Relaxed surfaces of ZrMnB2Be2 (P-3m1)

Miller indices refer to the conventional cell with roughly a = 3.3 Å, c = 6.3 Å. A slab's termination, or an adsorbate's site, needn't be the most stable one. Unless it was free, the lattice is the bulk crystal's, which may come from another functional.

A (0001) slab (4 B, 4 Be, 2 Mn and 2 Zr atoms, net moment 4.9 μB), relaxed in r2SCAN with the first 4 atoms held:
12
Lattice="3.3512 0 0 -1.6756 2.9023 0 0 0 25.3777" pbc="T T F"
Mn 0 0 10.53
Be 0 1.935 11.738
B 1.676 0.967 11.818
Zr 0 0 13.56
Zr 0 0 7.575
B 0 1.935 9.201
Be 1.676 0.967 9.28
B 0 1.935 15.183
Be 1.676 0.967 15.339
Mn 0 0 16.652
B 1.676 0.967 17.407
Be 0 1.935 17.732

A (01-11) slab (16 B, 16 Be, 8 Mn and 8 Zr atoms, net moment 19.5 μB), relaxed in r2SCAN:
48
Lattice="3.3512 0 0 0 13.4383 0 0 0 25.4702" pbc="T T F"
Mn 0 2.682 7.62
Be 1.676 4.223 7.789
Be 0 10.399 8.19
B 0 4.81 8.568
Zr 1.676 6.794 8.775
B 1.676 1.936 8.872
B 1.676 11.377 8.862
Zr 0 13.257 8.884
B 0 8.621 9.031
Be 1.676 9.391 9.421
Be 0 2.359 9.818
Mn 1.676 3.971 10.054
Mn 0 10.717 10.327
Be 0 5.539 10.355
Be 1.676 12.21 10.573
B 1.676 6.062 11.177
Zr 0 8.022 11.374
B 0 12.713 11.365
Zr 1.676 1.231 11.458
B 0 3.224 11.499
B 1.676 10.017 11.612
Be 1.676 3.71 12.34
Be 0 10.427 12.508
Mn 0 5.246 12.628
Mn 1.676 11.953 12.843
Be 1.676 6.772 12.962
Be 0 0.051 13.13
B 0 7.182 13.859
B 1.676 0.537 13.971
Zr 0 2.53 14.012
B 1.676 4.486 14.105
Zr 1.676 9.177 14.096
B 0 11.137 14.293
Be 0 4.989 14.897
Mn 1.676 6.482 15.143
Be 1.676 11.66 15.116
Mn 0 13.228 15.416
Be 1.676 1.402 15.652
Be 0 7.808 16.049
B 1.676 8.578 16.439
B 0 1.825 16.598
Zr 1.676 3.942 16.586
B 0 5.822 16.608
Zr 0 10.405 16.695
B 1.676 12.39 16.902
Be 1.676 6.8 17.281
Be 0 12.976 17.681
Mn 1.676 1.079 17.851

A (01-12) slab (10 B, 10 Be, 5 Mn and 5 Zr atoms, net moment 13 μB), relaxed in r2SCAN with the first 8 atoms held:
30
Lattice="3.3512 0 0 0 8.3914 0 0 0 24.3967" pbc="T T F"
B 0 0.08 10.609
B 1.676 5.943 11.692
Be 0 1.361 12.061
Zr 0 4.015 12.198
Mn 1.676 8.211 12.198
Be 0 6.669 12.336
B 1.676 2.088 12.705
B 0 7.95 13.788
B 1.676 1.723 7.739
Be 0 2.523 8.042
Mn 1.676 4.125 8.002
Be 0 5.605 8.007
Zr 0 8.387 8.018
B 1.676 6.376 8.572
B 0 3.951 9.483
Be 1.676 7.758 9.938
Zr 1.676 2.008 10.148
Mn 0 6.23 10.141
Be 1.676 4.699 10.217
Be 1.676 3.331 14.18
Zr 1.676 6.023 14.249
Mn 0 1.8 14.255
Be 1.676 0.273 14.458
B 0 4.079 14.914
B 1.676 1.654 15.825
Be 0 2.425 16.39
Mn 1.676 3.905 16.394
Be 0 5.507 16.355
Zr 0 8.034 16.379
B 1.676 6.307 16.658
